Relaxed structures: Sc2CoNiGa10

One point defect at a time was put into Sc2CoNiGa10: Ga vacancy (next to 8 Ga and 4 Sc); Ga vacancy (next to 7 Ga, 2 Ni and 2 Sc); C interstitial. The perfect cell has 28 atoms. Its lattice was held, and the atoms relaxed.

A neutral Ga vacancy (next to 8 Ga and 4 Sc) in Sc2CoNiGa10 (P4/mmm), 28-atom cell, relaxed in r2SCAN:
{"group": "I4mm", "cell": {"a": 5.83, "c": 26.118}, "sites": [["Co", "4b", 0, 0.5, 0.4998], ["Ga", "2a", 0, 0, 0.3736], ["Ga", "2a", 0, 0, 0.6263], ["Ga", "2a", 0, 0, 0.8745], ["Ga", "8c", 0.2398, 0.2398, 0.1986], ["Ga", "8c", 0.2433, 0.2433, 0.0503], ["Ga", "8c", 0.2478, 0.2478, 0.7991], ["Ga", "8c", 0.2486, 0.2486, 0.4518], ["Ni", "4b", 0, 0.5, 0.2501], ["Sc", "4b", 0, 0.5, 0.1246], ["Sc", "4b", 0, 0.5, 0.376]]}

A neutral Ga vacancy (next to 8 Ga and 4 Sc) in Sc2CoNiGa10 (P4/mmm), 28-atom cell, relaxed in PBEsol:
{"group": "I4mm", "cell": {"a": 5.801, "c": 26.019}, "sites": [["Co", "4b", 0, 0.5, 0.0001], ["Ga", "2a", 0, 0, 0.3739], ["Ga", "2a", 0, 0, 0.6258], ["Ga", "2a", 0, 0, 0.8749], ["Ga", "8c", 0.2402, 0.2402, 0.1981], ["Ga", "8c", 0.2431, 0.2431, 0.0508], ["Ga", "8c", 0.248, 0.248, 0.7992], ["Ga", "8c", 0.2487, 0.2487, 0.4517], ["Ni", "4b", 0, 0.5, 0.2498], ["Sc", "4b", 0, 0.5, 0.1246], ["Sc", "4b", 0, 0.5, 0.376]]}

A neutral Ga vacancy (next to 8 Ga and 4 Sc) in Sc2CoNiGa10 (P4/mmm), 28-atom cell, relaxed in r2SCAN+SOC:
{"group": "I4mm", "cell": {"a": 5.829, "c": 26.121}, "sites": [["Co", "4b", 0, 0.5, 0.4998], ["Ga", "2a", 0, 0, 0.3736], ["Ga", "2a", 0, 0, 0.6263], ["Ga", "2a", 0, 0, 0.8745], ["Ga", "8c", 0.2398, 0.2398, 0.1986], ["Ga", "8c", 0.2432, 0.2432, 0.0503], ["Ga", "8c", 0.2478, 0.2478, 0.7991], ["Ga", "8c", 0.2486, 0.2486, 0.4518], ["Ni", "4b", 0, 0.5, 0.2501], ["Sc", "4b", 0, 0.5, 0.1246], ["Sc", "4b", 0, 0.5, 0.376]]}

A neutral Ga vacancy (next to 7 Ga, 2 Ni and 2 Sc) in Sc2CoNiGa10 (P4/mmm), 28-atom cell, relaxed in r2SCAN:
27
Lattice="-4.1224 4.1224 0 -4.1224 -4.1224 0 0 -4.1224 13.0588" pbc="T T T"
Co -4.122 -4.115 0.014
Co -4.122 -0.007 0.014
Ga -4.122 -2.061 1.323
Ga -6.184 0 1.302
Ga -2.061 0 1.302
Ga -4.122 2.061 1.322
Sc -4.122 -4.142 3.274
Ga -6.133 -2.061 3.344
Ga -2.111 -2.061 3.344
Sc -4.122 0.02 3.274
Ga -6.184 0 5.233
Ga -2.061 0 5.233
Ga -4.122 2.061 5.224
Ni -4.122 -4.209 6.547
Ni -4.122 0.086 6.547
Ga -4.122 -2.061 7.436
Ga -6.184 -4.122 7.815
Ga -2.061 -4.122 7.815
Ga -4.122 -6.184 7.869
Sc -4.122 -4.112 9.803
Ga -6.164 -2.061 9.768
Ga -2.08 -2.061 9.768
Sc -4.122 -0.011 9.803
Ga -4.122 -6.184 11.788
Ga -6.184 -4.122 11.79
Ga -2.061 -4.122 11.79
Ga -4.122 -2.061 11.801

A neutral Ga vacancy (next to 7 Ga, 2 Ni and 2 Sc) in Sc2CoNiGa10 (P4/mmm), 28-atom cell, relaxed in PBEsol:
27
Lattice="-4.1016 4.1016 0 -4.1016 -4.1016 0 0 -4.1016 13.0093" pbc="T T T"
Co -4.102 -4.096 0.014
Co -4.102 -0.006 0.014
Ga -4.102 -2.051 1.32
Ga -6.152 0 1.305
Ga -2.051 0 1.305
Ga -4.102 2.051 1.323
Sc -4.102 -4.122 3.261
Ga -6.096 -2.051 3.335
Ga -2.107 -2.051 3.335
Sc -4.102 0.02 3.261
Ga -6.152 0 5.211
Ga -2.051 0 5.211
Ga -4.102 2.051 5.193
Ni -4.102 -4.19 6.519
Ni -4.102 0.089 6.519
Ga -4.102 -2.051 7.411
Ga -4.102 -6.152 7.846
Ga -6.152 -4.102 7.794
Ga -2.051 -4.102 7.794
Ga -6.13 -2.051 9.731
Ga -2.073 -2.051 9.731
Sc -4.102 -4.092 9.766
Sc -4.102 -0.009 9.766
Ga -4.102 -6.152 11.734
Ga -6.152 -4.102 11.738
Ga -2.051 -4.102 11.738
Ga -4.102 -2.051 11.749

A neutral Ga vacancy (next to 7 Ga, 2 Ni and 2 Sc) in Sc2CoNiGa10 (P4/mmm), 28-atom cell, relaxed in r2SCAN+SOC:
27
Lattice="-4.1219 4.1219 0 -4.1219 -4.1219 0 0 -4.1219 13.0605" pbc="T T T"
Co -4.122 -4.115 0.014
Co -4.122 -0.007 0.014
Ga -4.122 -2.061 1.323
Ga -6.183 0 1.302
Ga -2.061 0 1.302
Ga -4.122 2.061 1.322
Sc -4.122 -4.141 3.275
Ga -6.133 -2.061 3.345
Ga -2.111 -2.061 3.345
Sc -4.122 0.019 3.275
Ga -6.183 0 5.234
Ga -2.061 0 5.234
Ga -4.122 2.061 5.224
Ni -4.122 -4.208 6.548
Ni -4.122 0.086 6.548
Ga -4.122 -2.061 7.441
Ga -6.183 -4.122 7.815
Ga -2.061 -4.122 7.815
Ga -4.122 -6.183 7.87
Sc -4.122 -4.111 9.805
Ga -6.164 -2.061 9.769
Ga -2.08 -2.061 9.769
Sc -4.122 -0.011 9.805
Ga -4.122 -6.183 11.789
Ga -6.183 -4.122 11.792
Ga -2.061 -4.122 11.792
Ga -4.122 -2.061 11.802

A neutral C interstitial in Sc2CoNiGa10 (P4/mmm), 28-atom cell, relaxed in r2SCAN:
29
Lattice="-4.1224 4.1224 0 -4.1224 -4.1224 0 0 -4.1224 13.0588" pbc="T T T"
Ga -4.122 -2.132 1.196
Ga -6.184 -0.071 1.235
Ga -2.061 -0.071 1.235
Ga -4.122 1.99 1.191
Sc -4.122 -4.307 3.237
Sc -4.122 0.043 3.237
Ga -6.195 -2.132 3.281
C -4.122 -2.132 3.26
Ga -2.05 -2.132 3.281
Ga -4.122 -2.132 5.309
Ga -6.184 -0.071 5.273
Ga -2.061 -0.071 5.273
Ga -4.122 1.99 5.307
Ni -4.122 -4.171 6.56
Ni -4.122 -0.093 6.56
Ga -4.122 -6.255 7.857
Ga -6.184 -4.193 7.864
Ga -2.061 -4.193 7.864
Ga -4.122 -2.132 7.895
Sc -4.122 -4.193 9.811
Ga -6.185 -2.132 9.785
Ga -2.059 -2.132 9.785
Sc -4.122 -0.071 9.811
Ga -4.122 -6.255 11.716
Ga -4.122 -2.132 11.74
Ga -6.184 -4.193 11.751
Ga -2.061 -4.193 11.751
Co -4.122 -4.216 13.032
Co -4.122 -0.049 13.032

A neutral C interstitial in Sc2CoNiGa10 (P4/mmm), 28-atom cell, relaxed in PBEsol:
29
Lattice="-4.1016 4.1016 0 -4.1016 -4.1016 0 0 -4.1016 13.0093" pbc="T T T"
Ga -4.102 -2.122 1.193
Ga -6.152 -0.071 1.24
Ga -2.051 -0.071 1.24
Ga -4.102 1.98 1.192
Sc -4.102 -4.286 3.228
Sc -4.102 0.043 3.228
Ga -6.169 -2.122 3.26
C -4.102 -2.122 3.25
Ga -2.034 -2.122 3.26
Ga -6.152 -0.071 5.244
Ga -2.051 -0.071 5.244
Ga -4.102 -2.122 5.29
Ga -4.102 1.98 5.281
Ni -4.102 -4.153 6.537
Ni -4.102 -0.09 6.537
Ga -4.102 -6.223 7.833
Ga -6.152 -4.172 7.838
Ga -2.051 -4.172 7.838
Ga -4.102 -2.122 7.871
Sc -4.102 -4.172 9.773
Ga -6.154 -2.122 9.753
Ga -2.049 -2.122 9.753
Sc -4.102 -0.071 9.773
Ga -4.102 -6.223 11.665
Ga -6.152 -4.172 11.702
Ga -2.051 -4.172 11.702
Ga -4.102 -2.122 11.69
Co -4.102 -4.192 12.98
Co -4.102 -0.052 12.98

A neutral C interstitial in Sc2CoNiGa10 (P4/mmm), 28-atom cell, relaxed in r2SCAN+SOC:
29
Lattice="-4.1219 4.1219 0 -4.1219 -4.1219 0 0 -4.1219 13.0605" pbc="T T T"
Ga -4.122 -2.132 1.196
Ga -6.183 -0.071 1.236
Ga -2.061 -0.071 1.236
Ga -4.122 1.99 1.191
Sc -4.122 -4.307 3.238
Sc -4.122 0.043 3.238
Ga -6.194 -2.132 3.282
C -4.122 -2.132 3.26
Ga -2.05 -2.132 3.282
Ga -4.122 -2.132 5.31
Ga -6.183 -0.071 5.274
Ga -2.061 -0.071 5.274
Ga -4.122 1.99 5.308
Ni -4.122 -4.171 6.561
Ni -4.122 -0.093 6.561
Ga -4.122 -6.254 7.858
Ga -6.183 -4.193 7.864
Ga -2.061 -4.193 7.864
Ga -4.122 -2.132 7.896
Sc -4.122 -4.193 9.813
Ga -6.185 -2.132 9.786
Ga -2.059 -2.132 9.786
Sc -4.122 -0.071 9.813
Ga -4.122 -6.254 11.717
Ga -4.122 -2.132 11.742
Ga -6.183 -4.193 11.753
Ga -2.061 -4.193 11.753
Co -4.122 -4.215 13.033
Co -4.122 -0.049 13.033
